Relaxed structures from a DFT study of the asymmetric 47° grain boundary (-1 0 1)/(0 0 -1) in MnP-type NiSi

They can include metastable forms and reference structures, such as a clean host or a free molecule. Learned potentials proposed many of the starting structures, and made any amorphous part.

A form of the boundary (136 Ni and 136 Si atoms), relaxed in r2SCAN:
272
Lattice="6.6893 0 -0.001 0 15.2254 0.0003 -0.0011 6.0906 32.0796" pbc="T T T"
Si 0.835 14.259 0.314
Si 4.18 14.259 0.313
Si 0.835 6.645 0.414
Si 4.179 6.645 0.413
Si 0.837 11.127 0.832
Si 4.182 11.126 0.833
Ni 2.511 12.72 1.007
Ni 5.855 12.72 1.008
Si 0.836 3.536 1.135
Si 4.18 3.536 1.136
Ni 0.838 8.875 1.142
Ni 4.183 8.875 1.142
Ni 0.836 1.254 1.245
Ni 4.181 1.255 1.244
Ni 2.508 5.134 1.279
Ni 5.853 5.134 1.278
Ni 2.507 10.46 2.411
Ni 5.852 10.46 2.411
Ni 0.834 14.238 2.558
Ni 4.179 14.238 2.557
Ni 2.506 2.907 2.722
Ni 5.852 2.907 2.722
Ni 0.834 6.624 2.699
Ni 4.179 6.621 2.698
Si 2.507 0.623 2.783
Si 5.852 0.623 2.783
Si 2.508 8.207 2.772
Si 5.852 8.207 2.772
Si 2.507 12.685 3.253
Si 5.852 12.684 3.253
Si 2.505 5.135 3.587
Si 5.854 5.136 3.587
Si 0.834 10.762 3.911
Si 4.179 10.762 3.911
Si 0.834 3.201 4.314
Si 4.179 3.2 4.312
Si 0.835 15.233 4.698
Si 4.18 15.233 4.695
Si 0.835 7.677 4.814
Si 4.18 7.677 4.804
Ni 2.508 9.266 4.844
Ni 5.853 9.266 4.844
Ni 0.836 12.97 4.802
Ni 4.181 12.969 4.801
Ni 2.508 1.579 4.942
Ni 5.852 1.579 4.942
Ni 0.835 5.401 5.245
Ni 4.18 5.396 5.237
Ni 0.833 10.762 6.13
Ni 4.178 10.761 6.131
Ni 2.507 14.527 6.219
Ni 5.849 14.527 6.219
Ni 2.519 7.072 6.437
Ni 5.838 7.072 6.437
Si 2.508 12.311 6.351
Si 5.851 12.311 6.351
Ni 0.833 3.071 6.544
Ni 4.177 3.07 6.543
Si 2.508 4.735 6.893
Si 5.849 4.734 6.892
Si 2.504 9.543 7.132
Si 5.851 9.543 7.132
Si 2.508 1.462 7.206
Si 5.851 1.462 7.206
Si 0.834 14.788 7.789
Si 4.178 14.787 7.792
Si 0.835 6.737 8.009
Si 4.179 6.753 8.041
Si 0.834 11.495 8.245
Si 4.179 11.498 8.244
Ni 2.509 3.164 8.617
Ni 5.847 3.164 8.617
Ni 2.508 13.144 8.638
Ni 5.852 13.143 8.638
Ni 2.495 8.092 8.794
Ni 5.862 8.092 8.794
Ni 2.503 5.605 9.239
Ni 5.853 5.605 9.239
Ni 2.503 15.649 9.34
Ni 5.85 15.649 9.34
Ni 2.507 10.572 9.505
Ni 5.85 10.572 9.505
Si 0.834 4.01 9.872
Si 4.178 4.015 9.875
Si 4.18 8.987 10.042
Si 0.835 8.994 10.053
Si 0.834 14.104 10.076
Si 4.179 14.106 10.077
Si 2.505 2.172 10.756
Si 5.85 2.172 10.756
Si 2.503 7.164 10.931
Si 5.852 7.164 10.931
Si 2.506 12.272 10.947
Si 5.849 12.272 10.946
Ni 0.834 5.608 11.496
Ni 4.179 5.61 11.496
Ni 0.834 15.821 11.504
Ni 4.179 15.823 11.504
Ni 0.833 10.676 11.56
Ni 4.178 10.672 11.556
Ni 0.833 3.095 12.111
Ni 4.178 3.096 12.111
Ni 0.833 8.132 12.227
Ni 4.178 8.131 12.221
Ni 0.832 13.238 12.197
Ni 4.177 13.239 12.197
Si 2.506 4.653 12.752
Si 5.85 4.653 12.752
Si 2.505 9.732 12.81
Si 5.849 9.732 12.811
Si 2.505 14.868 12.781
Si 5.85 14.868 12.782
Si 0.834 6.459 13.721
Si 4.179 6.46 13.72
Si 0.833 11.564 13.731
Si 4.178 11.562 13.729
Si 0.834 16.673 13.686
Si 4.179 16.674 13.686
Ni 2.506 3.007 14.297
Ni 5.851 3.007 14.297
Ni 2.506 8.059 14.321
Ni 5.85 8.059 14.322
Ni 2.506 13.172 14.289
Ni 5.85 13.172 14.289
Ni 2.507 5.524 14.978
Ni 5.85 5.524 14.978
Ni 2.505 10.619 15.001
Ni 5.849 10.619 15.002
Ni 2.506 15.713 14.978
Ni 5.851 15.713 14.978
Si 0.834 3.944 15.574
Si 4.179 3.944 15.574
Si 0.834 9.012 15.58
Si 4.178 9.011 15.58
Si 0.834 14.13 15.565
Si 4.178 14.13 15.565
Si 2.505 7.186 16.514
Si 5.85 7.186 16.515
Si 2.506 12.305 16.499
Si 5.85 12.305 16.5
Si 2.505 17.373 16.506
Si 5.849 17.372 16.505
Ni 0.833 5.604 17.101
Ni 4.178 5.603 17.101
Ni 0.834 10.698 17.078
Ni 4.178 10.698 17.078
Ni 0.833 15.792 17.101
Ni 4.177 15.793 17.102
Ni 0.833 8.144 17.79
Ni 4.177 8.144 17.791
Ni 0.834 13.258 17.758
Ni 4.178 13.258 17.759
Ni 0.833 18.309 17.782
Ni 4.178 18.309 17.782
Si 5.85 9.753 18.348
Si 2.504 4.643 18.393
Si 5.849 4.644 18.393
Si 2.505 9.754 18.35
Si 2.505 14.856 18.359
Si 5.85 14.858 18.358
Si 0.834 6.448 19.298
Si 4.178 6.448 19.298
Si 0.835 11.584 19.269
Si 4.178 11.584 19.269
Si 0.834 16.663 19.327
Si 4.178 16.663 19.328
Ni 2.506 8.078 19.882
Ni 5.851 8.078 19.883
Ni 2.506 13.185 19.859
Ni 5.851 13.184 19.853
Ni 2.505 18.221 19.969
Ni 5.85 18.222 19.968
Ni 2.506 10.644 20.524
Ni 5.851 10.64 20.52
Ni 2.505 5.493 20.575
Ni 5.85 5.495 20.575
Ni 2.505 15.706 20.583
Ni 5.849 15.708 20.584
Si 0.835 9.045 21.133
Si 4.178 9.045 21.133
Si 0.832 14.153 21.149
Si 4.181 14.153 21.149
Si 0.834 19.144 21.324
Si 4.178 19.144 21.324
Si 2.505 7.211 22.003
Si 5.849 7.213 22.004
Si 2.504 12.33 22.038
Si 5.849 12.323 22.027
Si 2.505 17.302 22.205
Si 5.85 17.307 22.208
Ni 0.834 10.745 22.574
Ni 4.176 10.745 22.574
Ni 0.834 5.668 22.739
Ni 4.181 5.668 22.74
Ni 0.83 15.712 22.841
Ni 4.18 15.712 22.841
Ni 0.821 13.225 23.286
Ni 4.188 13.225 23.286
Ni 0.832 8.173 23.441
Ni 4.176 8.173 23.441
Ni 0.837 18.153 23.463
Ni 4.174 18.153 23.463
Si 2.505 9.819 23.835
Si 5.849 9.821 23.835
Si 2.504 14.564 24.039
Si 5.849 14.58 24.071
Si 2.505 6.529 24.288
Si 5.85 6.528 24.291
Si 0.833 11.774 24.947
Si 4.179 11.774 24.947
Si 0.833 19.855 24.874
Si 4.176 19.855 24.874
Si 0.835 16.582 25.187
Si 4.175 16.582 25.187
Ni 2.506 18.247 25.536
Ni 5.85 18.245 25.535
Ni 0.846 14.245 25.642
Ni 4.165 14.244 25.642
Si 0.833 9.006 25.728
Si 4.176 9.006 25.728
Ni 0.835 6.789 25.86
Ni 4.176 6.789 25.86
Ni 2.506 10.556 25.949
Ni 5.85 10.554 25.95
Ni 2.503 15.92 26.843
Ni 5.848 15.916 26.834
Ni 0.831 19.738 27.137
Ni 4.175 19.738 27.137
Ni 0.831 12.051 27.236
Ni 4.175 12.051 27.236
Ni 2.503 8.347 27.278
Ni 5.847 8.347 27.277
Si 2.503 13.64 27.276
Si 5.848 13.64 27.266
Si 2.504 6.083 27.385
Si 5.848 6.083 27.382
Si 2.505 18.117 27.768
Si 5.85 18.116 27.765
Si 2.504 10.555 28.169
Si 5.849 10.555 28.168
Si 0.83 16.181 28.492
Si 4.178 16.181 28.492
Si 0.831 8.632 28.826
Si 4.176 8.632 28.827
Si 0.831 13.109 29.308
Si 4.176 13.109 29.308
Si 0.831 20.694 29.296
Si 4.176 20.694 29.296
Ni 2.505 14.695 29.382
Ni 5.849 14.693 29.381
Ni 0.831 18.409 29.357
Ni 4.178 18.409 29.357
Ni 2.505 7.078 29.523
Ni 5.85 7.079 29.521
Ni 0.832 10.856 29.668
Ni 4.177 10.856 29.668
Ni 0.83 16.182 30.801
Ni 4.175 16.183 30.801
Ni 2.502 20.062 30.835
Ni 5.847 20.062 30.835
Ni 2.501 12.442 30.937
Ni 5.846 12.442 30.938
Si 2.503 17.781 30.943
Si 5.848 17.781 30.944
Ni 0.828 8.597 31.072
Ni 4.173 8.597 31.072
Si 2.502 10.19 31.247
Si 5.846 10.19 31.247
Si 2.505 14.671 31.666
Si 5.849 14.671 31.666
Si 2.504 7.058 31.766
Si 5.848 7.057 31.766

A form of the boundary (136 Ni and 136 Si atoms), relaxed in r2SCAN:
272
Lattice="6.6893 0 0 0 15.2254 -0.0138 -3.3431 1.1807 32.028" pbc="T T T"
Si 2.509 14.262 0.306
Si 5.852 14.261 0.312
Si 2.506 6.642 0.415
Si 5.853 6.642 0.416
Si 2.509 11.127 0.828
Si 5.855 11.125 0.822
Ni 0.838 12.721 0.997
Ni 4.184 12.723 1.006
Si 2.509 3.532 1.133
Ni 2.509 8.875 1.139
Ni 5.855 8.872 1.136
Ni 2.507 1.253 1.249
Ni 5.856 1.255 1.25
Si 5.852 3.534 1.159
Ni 0.84 5.126 1.29
Ni 4.178 5.129 1.285
Ni 0.828 10.455 2.396
Ni 4.185 10.455 2.399
Ni 2.507 14.24 2.55
Ni 5.852 14.246 2.559
Ni 0.858 2.91 2.739
Ni 4.156 2.909 2.739
Ni 2.506 6.626 2.695
Ni 5.851 6.604 2.696
Si 0.829 0.626 2.798
Si 4.187 0.625 2.796
Si 0.835 8.2 2.76
Si 4.18 8.199 2.758
Si 0.828 12.683 3.244
Si 4.188 12.683 3.249
Si 0.86 5.134 3.597
Si 4.154 5.133 3.595
Si 2.505 10.758 3.885
Si 5.852 10.764 3.904
Si 5.851 3.184 4.302
Si 2.508 3.198 4.374
Si 2.509 15.236 4.664
Si 5.854 15.23 4.744
Si 2.509 7.669 4.841
Si 5.853 7.68 4.76
Ni 0.841 9.255 4.823
Ni 4.175 9.257 4.82
Ni 2.507 12.942 4.767
Ni 5.854 12.974 4.806
Ni 0.836 1.586 4.964
Ni 4.183 1.584 4.965
Ni 5.852 5.38 5.195
Ni 2.508 5.413 5.31
Ni 2.506 10.744 6.1
Ni 5.851 10.746 6.115
Ni 0.903 14.493 6.119
Ni 4.111 14.494 6.119
Ni 0.705 7.063 6.446
Ni 4.309 7.065 6.445
Si 0.832 12.308 6.358
Si 4.182 12.308 6.357
Ni 5.851 3.067 6.524
Ni 2.509 3.041 6.609
Si 0.815 4.711 6.881
Si 4.202 4.712 6.882
Si 0.826 9.538 7.11
Si 4.187 9.537 7.108
Si 0.831 1.294 7.233
Si 4.184 1.294 7.234
Si 2.507 14.628 7.693
Si 2.507 6.743 7.845
Ni 5.853 14.853 7.806
Si -0.837 6.764 8.168
Si 2.509 11.401 8.222
Si -0.836 11.569 8.208
Ni 0.696 3.126 8.631
Ni 4.32 3.125 8.631
Ni 0.917 13.081 8.632
Ni 4.102 13.08 8.632
Ni 0.897 8.101 8.781
Ni 4.118 8.101 8.78
Ni 2.507 1.345 8.941
Si -0.836 1.402 9.106
Ni 0.938 5.596 9.203
Ni 4.078 5.596 9.202
Ni 0.806 10.594 9.487
Ni 4.21 10.593 9.488
Si 2.509 3.928 9.828
Si -0.837 4.169 9.924
Si -0.837 14.12 9.889
Si -0.836 8.993 10.007
Si 2.509 14.257 9.992
Si 2.508 9.055 10.065
Si 0.885 2.139 10.786
Si 4.13 2.139 10.786
Si 0.86 7.189 10.917
Si 4.155 7.187 10.916
Si 0.851 12.375 10.87
Si 4.163 12.373 10.869
Ni -0.838 0.675 11.398
Ni 2.508 0.662 11.507
Ni 2.507 5.609 11.468
Ni -0.836 10.745 11.504
Ni 2.507 10.772 11.526
Ni -0.834 5.677 11.552
Ni -0.836 3.164 12.124
Ni 2.508 3.152 12.139
Ni -0.838 13.334 12.099
Ni 2.508 13.328 12.148
Ni -0.838 8.171 12.187
Ni 2.508 8.19 12.22
Si 0.816 14.939 12.731
Si 4.197 14.939 12.732
Si 0.84 4.703 12.77
Si 4.177 4.706 12.766
Si 0.83 9.799 12.757
Si 4.185 9.8 12.756
Si -0.833 1.512 13.668
Si 2.509 1.499 13.695
Si -0.835 6.536 13.74
Si 2.509 6.512 13.697
Si -0.835 11.644 13.655
Si 2.508 11.649 13.685
Ni 0.825 13.243 14.237
Ni 4.192 13.24 14.237
Ni 0.84 3.065 14.315
Ni 4.178 3.065 14.305
Ni 0.84 8.134 14.285
Ni 4.178 8.136 14.287
Ni 0.831 10.697 14.948
Ni 4.186 10.697 14.949
Ni 0.83 15.772 14.94
Ni 4.19 15.769 14.935
Ni 0.843 5.591 14.982
Ni 4.175 5.593 14.979
Si -0.833 9.098 15.541
Si 2.508 9.102 15.543
Si -0.836 14.185 15.531
Si 2.511 14.188 15.513
Si -0.838 4.005 15.575
Si 2.513 4.001 15.583
Si 0.834 12.375 16.447
Si 0.835 2.189 16.516
Si 4.183 2.192 16.498
Si 0.839 7.275 16.486
Si 4.18 7.279 16.488
Si 4.184 12.372 16.454
Ni -0.828 10.784 17.05
Ni 2.503 10.786 17.047
Ni -0.84 5.68 17.08
Ni 2.515 5.68 17.081
Ni -0.844 15.833 17.08
Ni 2.517 15.83 17.076
Ni -0.832 8.241 17.742
Ni 2.507 8.243 17.744
Ni -0.832 13.312 17.724
Ni 2.507 13.312 17.714
Ni -0.846 3.137 17.792
Ni 2.521 3.134 17.792
Si 0.838 4.728 18.344
Si 4.181 9.841 18.289
Si 0.837 9.865 18.332
Si 0.838 14.878 18.334
Si 4.182 4.733 18.374
Si 4.18 14.865 18.361
Si -0.851 1.438 19.297
Si 2.53 1.437 19.298
Si -0.839 6.577 19.273
Si 2.517 6.578 19.272
Si -0.831 11.671 19.263
Si 2.507 11.674 19.259
Ni 0.838 8.187 19.809
Ni 4.185 8.206 19.842
Ni 0.838 3.049 19.881
Ni 4.185 3.043 19.93
Ni 0.838 13.225 19.89
Ni 4.183 13.213 19.905
Ni 0.84 5.605 20.503
Ni 4.182 5.632 20.525
Ni 4.18 10.7 20.477
Ni 0.838 15.715 20.522
Ni 0.839 10.768 20.561
Ni 4.184 15.702 20.631
Si -0.809 9.19 21.113
Si 2.487 9.188 21.112
Si -0.817 4.004 21.16
Si 2.496 4.002 21.159
Si -0.783 14.238 21.243
Si 2.461 14.238 21.243
Si 0.837 2.12 22.037
Si 0.838 7.322 21.964
Si 4.182 7.384 22.022
Si 4.184 2.257 22.14
Si 4.183 12.208 22.105
Si 0.838 12.449 22.201
Ni -0.864 5.784 22.541
Ni 2.541 5.783 22.542
Ni -0.732 10.781 22.827
Ni 2.408 10.781 22.827
Si 4.183 14.975 22.923
Ni 0.839 15.031 23.088
Ni -0.772 8.276 23.249
Ni 2.45 8.276 23.248
Ni -0.755 3.297 23.397
Ni 2.429 3.296 23.397
Ni -0.974 13.252 23.398
Ni 2.651 13.251 23.399
Si 4.182 4.808 23.821
Si 0.837 4.976 23.807
Si 4.183 9.613 23.861
Ni -2.506 1.524 24.223
Si 0.839 9.634 24.184
Si 0.839 1.749 24.336
Si -0.838 15.083 24.795
Si 2.515 15.083 24.796
Si -0.841 6.84 24.921
Si 2.52 6.839 24.919
Si -0.855 11.665 25.147
Si 2.532 11.666 25.148
Ni 0.837 13.336 25.42
Ni -2.505 13.31 25.505
Ni -0.963 9.312 25.585
Ni 2.642 9.314 25.583
Si -0.836 4.069 25.672
Si 2.514 4.069 25.671
Ni -0.764 1.883 25.91
Ni 2.443 1.884 25.911
Ni -2.505 5.631 25.914
Ni 0.84 5.633 25.929
Ni 0.839 10.964 26.719
Ni -2.506 10.997 26.834
Ni -0.837 14.793 27.064
Ni 2.511 14.791 27.065
Ni -2.507 3.403 27.223
Ni -0.829 7.12 27.209
Ni 2.505 7.122 27.206
Si 0.837 8.708 27.188
Si -2.508 1.147 27.285
Ni 0.839 3.435 27.262
Si -2.506 8.697 27.269
Si 0.838 1.141 27.365
Si -2.505 13.193 27.727
Si 0.838 13.179 27.655
Si -2.506 5.613 28.125
Si 0.841 5.619 28.144
Si -0.808 11.244 28.434
Si 2.487 11.243 28.432
Si -0.842 3.694 28.78
Si 2.519 3.694 28.785
Si -0.84 15.752 29.233
Si 2.517 15.751 29.232
Si -0.834 8.178 29.271
Si 2.512 8.177 29.269
Ni -2.505 9.773 29.333
Ni 0.84 9.751 29.334
Ni -0.81 13.468 29.29
Ni 2.489 13.467 29.29
Ni -2.506 2.13 29.47
Ni 0.839 2.137 29.479
Ni -0.839 5.922 29.63
Ni 2.518 5.922 29.633
Ni -0.832 11.247 30.744
Ni 2.506 11.251 30.739
Ni -2.509 15.122 30.779
Ni 0.839 15.124 30.78
Ni -2.509 7.505 30.893
Ni 0.837 7.502 30.89
Si -2.506 12.843 30.87
Si 0.837 12.845 30.896
Ni -0.838 3.654 31.024
Ni 2.509 3.656 31.032
Si 0.837 5.25 31.201
Si -2.509 5.252 31.207
Si -2.507 9.735 31.613
Si 0.841 9.735 31.614
Si -2.506 2.116 31.717
Si 0.837 2.115 31.723

A form of the boundary (136 Ni and 136 Si atoms), relaxed in r2SCAN:
272
Lattice="6.6893 0 0 0 15.2254 -0.0138 -3.3429 1.1813 32.0283" pbc="T T T"
Si 2.507 14.261 0.312
Si 5.854 14.262 0.306
Si 2.509 6.642 0.416
Si 5.85 6.642 0.415
Si 2.51 11.125 0.822
Si 5.854 11.127 0.828
Ni 0.839 12.723 1.006
Ni 4.182 12.721 0.997
Si 5.854 3.532 1.132
Ni 2.511 8.873 1.136
Ni 5.854 8.875 1.139
Ni 2.511 1.255 1.25
Ni 5.852 1.253 1.249
Si 2.507 3.534 1.159
Ni 0.834 5.129 1.284
Ni 4.185 5.126 1.29
Ni 0.84 10.456 2.399
Ni 4.173 10.456 2.396
Ni 2.508 14.247 2.559
Ni 5.852 14.241 2.55
Ni 0.811 2.909 2.739
Ni 4.203 2.911 2.739
Ni 2.507 6.604 2.695
Ni 5.851 6.626 2.694
Si 0.842 0.625 2.796
Si 4.174 0.626 2.798
Si 0.835 8.2 2.759
Si 4.179 8.2 2.76
Si 0.843 12.683 3.249
Si 4.172 12.684 3.244
Si 0.809 5.134 3.595
Si 4.204 5.134 3.597
Si 2.508 10.764 3.904
Si 5.85 10.759 3.885
Si 2.507 3.184 4.302
Si 5.853 3.198 4.375
Si 2.509 15.231 4.744
Si 5.853 15.237 4.664
Si 2.508 7.681 4.76
Si 5.854 7.669 4.841
Ni 0.83 9.257 4.82
Ni 4.186 9.256 4.823
Ni 5.852 12.943 4.768
Ni 2.509 12.974 4.806
Ni 0.839 1.585 4.965
Ni 4.18 1.586 4.965
Ni 2.508 5.381 5.195
Ni 5.853 5.414 5.311
Ni 2.507 10.746 6.115
Ni 5.851 10.745 6.101
Ni 0.766 14.494 6.119
Ni 4.248 14.494 6.119
Ni 0.965 7.065 6.445
Ni 4.049 7.064 6.446
Si 0.838 12.309 6.358
Si 4.177 12.308 6.358
Ni 2.507 3.067 6.524
Ni 5.854 3.041 6.61
Si 0.857 4.713 6.882
Si 4.159 4.712 6.881
Si 0.842 9.538 7.108
Si 4.171 9.538 7.11
Si 0.84 1.294 7.234
Si 4.175 1.294 7.233
Si 5.852 14.629 7.694
Si 5.852 6.743 7.844
Ni 2.508 14.854 7.806
Si 2.508 6.765 8.169
Si -0.835 11.402 8.223
Si 2.509 11.57 8.208
Ni 0.976 3.125 8.631
Ni 4.04 3.126 8.631
Ni 0.757 13.081 8.632
Ni 4.262 13.082 8.632
Ni 0.773 8.102 8.78
Ni 4.243 8.101 8.781
Ni -0.838 1.346 8.941
Si 2.508 1.403 9.106
Ni 0.734 5.596 9.203
Ni 4.282 5.596 9.203
Ni 0.866 10.593 9.488
Ni 4.15 10.595 9.487
Si -0.836 3.929 9.829
Si 2.508 4.169 9.925
Si 2.507 14.12 9.889
Si 2.509 8.994 10.007
Si -0.836 14.257 9.992
Si -0.836 9.056 10.065
Si 0.785 2.139 10.786
Si 4.229 2.14 10.787
Si 0.81 7.187 10.917
Si 4.204 7.189 10.918
Si 0.819 12.373 10.87
Si 4.195 12.375 10.87
Ni 2.507 0.675 11.398
Ni -0.837 0.663 11.507
Ni -0.837 5.61 11.468
Ni 2.509 10.746 11.505
Ni -0.838 10.772 11.526
Ni 2.511 5.678 11.552
Ni -0.836 3.153 12.139
Ni 2.508 3.165 12.124
Ni -0.837 13.329 12.149
Ni 2.506 13.335 12.099
Ni -0.836 8.191 12.22
Ni 2.506 8.172 12.187
Si 0.853 14.939 12.732
Si 4.161 14.94 12.731
Si 0.832 4.707 12.766
Si 4.184 4.704 12.77
Si 0.841 9.8 12.756
Si 4.174 9.799 12.757
Si -0.836 1.5 13.695
Si 2.511 1.513 13.668
Si -0.836 6.512 13.697
Si 2.51 6.537 13.74
Si -0.836 11.649 13.685
Si 2.509 11.644 13.655
Ni 0.848 13.24 14.237
Ni 4.17 13.243 14.238
Ni 0.834 3.066 14.305
Ni 4.184 3.065 14.315
Ni 0.833 8.136 14.288
Ni 4.184 8.134 14.285
Ni 0.842 10.698 14.95
Ni 4.176 10.697 14.948
Ni 0.845 15.769 14.935
Ni 4.174 15.772 14.94
Ni 0.83 5.594 14.979
Ni 4.188 5.591 14.982
Si -0.837 9.102 15.544
Si 2.511 9.098 15.541
Si -0.833 14.188 15.514
Si 2.508 14.186 15.532
Si -0.832 4.002 15.582
Si 2.507 4.005 15.575
Si 4.178 12.376 16.447
Si 0.838 2.192 16.498
Si 4.18 2.189 16.516
Si 0.835 7.279 16.488
Si 4.183 7.276 16.486
Si 0.839 12.373 16.454
Ni -0.841 10.787 17.048
Ni -0.83 5.681 17.081
Ni 2.505 5.68 17.08
Ni 2.516 10.784 17.05
Ni -0.828 15.83 17.076
Ni 2.501 15.834 17.08
Ni -0.838 8.244 17.744
Ni 2.513 8.241 17.742
Ni -0.838 13.313 17.714
Ni 2.512 13.312 17.725
Ni -0.824 3.134 17.792
Ni 2.499 3.137 17.792
Si 4.182 4.729 18.344
Si 0.836 9.841 18.29
Si 4.182 9.865 18.332
Si 4.182 14.878 18.335
Si 0.837 4.733 18.374
Si 0.835 14.865 18.361
Si -0.815 1.438 19.298
Si 2.494 1.438 19.297
Si -0.828 6.578 19.272
Si 2.506 6.577 19.273
Si -0.838 11.674 19.259
Si 2.514 11.671 19.263
Ni 0.84 8.206 19.842
Ni 4.183 8.187 19.809
Ni 0.84 3.043 19.93
Ni 4.183 3.049 19.881
Ni 0.838 13.213 19.905
Ni 4.183 13.225 19.89
Ni 0.837 5.632 20.525
Ni 4.184 5.605 20.503
Ni 0.835 10.7 20.477
Ni 4.183 15.715 20.522
Ni 4.184 10.768 20.561
Ni 0.839 15.702 20.631
Si -0.858 9.188 21.112
Si 2.536 9.19 21.113
Si -0.849 4.002 21.159
Si 2.528 4.004 21.16
Si -0.883 14.238 21.243
Si 2.561 14.238 21.244
Si 4.182 2.121 22.037
Si 4.183 7.322 21.964
Si 0.837 7.384 22.023
Si 0.839 2.257 22.14
Si 0.838 12.208 22.105
Si 4.182 12.449 22.201
Ni -0.804 5.783 22.542
Ni 2.48 5.784 22.541
Ni -0.936 10.782 22.826
Ni 2.612 10.781 22.827
Si 0.838 14.975 22.923
Ni 4.184 15.031 23.088
Ni -0.896 8.276 23.248
Ni 2.574 8.276 23.249
Ni -0.916 3.296 23.397
Ni 2.589 3.297 23.397
Ni -0.694 13.252 23.399
Ni 2.37 13.252 23.398
Si 0.838 4.808 23.822
Si 4.182 4.975 23.807
Si 0.839 9.612 23.86
Ni 0.838 1.524 24.223
Si -2.506 9.635 24.185
Si -2.506 1.749 24.336
Si -0.829 15.083 24.796
Si 2.506 15.083 24.795
Si -0.824 6.839 24.919
Si 2.504 6.84 24.921
Si -0.813 11.666 25.148
Si 2.489 11.665 25.147
Ni -2.508 13.336 25.42
Ni 0.84 13.31 25.505
Ni -0.703 9.314 25.584
Ni 2.382 9.313 25.585
Si -0.83 4.069 25.671
Si 2.508 4.069 25.672
Ni -0.902 1.884 25.911
Ni 2.58 1.883 25.91
Ni -2.505 5.632 25.929
Ni 0.84 5.631 25.914
Ni -2.506 10.964 26.718
Ni 0.839 10.997 26.835
Ni -0.834 14.791 27.065
Ni 2.507 14.793 27.064
Ni 0.837 3.403 27.223
Ni -0.84 7.122 27.207
Ni 2.516 7.12 27.209
Si -2.507 8.709 27.189
Si 0.837 1.147 27.286
Ni -2.505 3.435 27.262
Si 0.838 8.697 27.27
Si -2.507 1.141 27.365
Si -2.506 13.179 27.655
Si 0.84 13.193 27.727
Si -2.504 5.619 28.144
Si 0.839 5.614 28.125
Si -0.858 11.244 28.433
Si 2.537 11.244 28.435
Si -0.826 3.694 28.785
Si 2.503 3.694 28.78
Si -0.828 15.752 29.232
Si 2.504 15.752 29.233
Si -0.833 8.178 29.269
Si 2.511 8.178 29.271
Ni -2.505 9.752 29.335
Ni 0.84 9.773 29.334
Ni -0.856 13.467 29.29
Ni 2.535 13.468 29.29
Ni -2.505 2.137 29.479
Ni 0.839 2.131 29.47
Ni -0.826 5.922 29.633
Ni 2.506 5.922 29.63
Ni 2.513 11.248 30.745
Ni -0.838 11.251 30.74
Ni -2.505 15.125 30.78
Ni 0.835 15.122 30.78
Ni -2.507 7.503 30.89
Ni 0.836 7.505 30.894
Si -2.508 12.845 30.897
Si 0.839 12.843 30.871
Ni -0.836 3.656 31.032
Ni 2.507 3.655 31.024
Si -2.507 5.25 31.201
Si 0.836 5.252 31.207
Si -2.504 9.735 31.615
Si 0.838 9.735 31.613
Si -2.507 2.115 31.723
Si 0.839 2.117 31.717
